Relaxed structures: P4/mmm TiAl(001) on Fm-3m PbSe(100)

5 cells of TiAl(001) on 2 of PbSe(100), with [2-10] along [001]; the film is strained by −2.1% and −2.1% in the plane and +2.3% along its normal. The learned potential PET-MAD placed the film on the substrate, for up to three pairs of terminations. DFT then relaxed up to 6 Å on each side of the interface, with the rest of the substrate held and the rest of the film rigid, and the same atoms of each slab alone.

The interface (15 Al, 16 Pb, 16 Se and 15 Ti atoms), relaxed in r2SCAN+rVV10:
62
Lattice="4.3452 4.3452 0 -4.3452 4.3452 0 0 0 48" pbc="T T F"
Pb 2.168 2.171 6.901
Se -0.003 4.338 6.88
Pb 2.168 6.516 6.901
Se -0.002 8.683 6.88
Se 2.168 2.169 9.786
Pb -0.003 4.345 9.778
Pb 4.342 4.345 9.778
Se 2.168 6.514 9.786
Se 0 0 12.987
Pb -2.173 2.173 12.987
Pb 2.173 2.173 12.987
Se 0 4.345 12.987
Pb 0 0 16.06
Se -2.173 2.173 16.06
Se 2.173 2.173 16.06
Pb 0 4.345 16.06
Se 0 0 19.132
Pb -2.173 2.173 19.132
Pb 2.173 2.173 19.132
Se 0 4.345 19.132
Pb 0 0 22.205
Se -2.173 2.173 22.205
Se 2.173 2.173 22.205
Pb 0 4.345 22.205
Pb -2.127 6.518 25.146
Se 0.021 0.035 25.245
Pb -2.209 2.229 25.17
Se 0.018 4.371 25.187
Pb 1.245 2.468 28.347
Pb 2.609 5.306 28.267
Se -1.341 3.823 29.145
Se -0.141 6.742 29.093
Ti 0.593 4.724 30.82
Ti -0.283 2.117 30.923
Ti 3.18 3.907 30.898
Ti -1.972 5.646 30.925
Ti -2.892 3.014 30.974
Al 1.458 3.028 32.927
Al -1.133 3.891 32.944
Al -3.752 4.761 32.925
Al 2.32 5.614 32.933
Al -0.275 6.483 32.951
Ti -0.273 2.148 34.988
Ti -2.886 3.019 34.987
Ti 3.198 3.892 35.001
Ti 0.599 4.752 35.018
Ti -2.013 5.627 34.991
Al 1.462 3.018 37.057
Al -1.145 3.887 37.057
Al -3.752 4.756 37.057
Al 2.331 5.625 37.057
Al -0.276 6.494 37.057
Ti -0.275 2.15 39.14
Ti -2.882 3.019 39.14
Ti 3.201 3.888 39.14
Ti 0.594 4.757 39.14
Ti -2.013 5.626 39.14
Al 1.46 3.02 41.117
Al -1.148 3.889 41.117
Al -3.755 4.758 41.117
Al 2.329 5.627 41.117
Al -0.278 6.496 41.117

The strained slab of P4/mmm TiAl(001) alone (15 Al and 15 Ti atoms), relaxed in r2SCAN+rVV10:
30
Lattice="4.3452 4.3452 0 -4.3452 4.3452 0 0 0 24" pbc="T T F"
Ti -0.269 2.164 6.877
Ti -2.876 3.034 6.877
Ti 3.207 3.902 6.877
Ti 0.6 4.771 6.877
Ti -2.007 5.641 6.877
Al 1.469 3.033 8.871
Al -1.138 3.903 8.871
Al -3.745 4.772 8.87
Al 2.338 5.641 8.871
Al -0.269 6.51 8.87
Ti -0.269 2.164 10.968
Ti -2.876 3.034 10.968
Ti 3.207 3.902 10.968
Ti 0.6 4.772 10.968
Ti -2.007 5.641 10.968
Al 1.469 3.033 13.014
Al -1.138 3.902 13.014
Al -3.745 4.771 13.014
Al 2.338 5.641 13.014
Al -0.269 6.51 13.014
Ti -0.268 2.165 15.098
Ti -2.876 3.034 15.098
Ti 3.208 3.903 15.098
Ti 0.601 4.772 15.098
Ti -2.006 5.641 15.098
Al 1.466 3.035 17.075
Al -1.141 3.904 17.075
Al -3.748 4.773 17.075
Al 2.335 5.642 17.075
Al -0.272 6.511 17.075
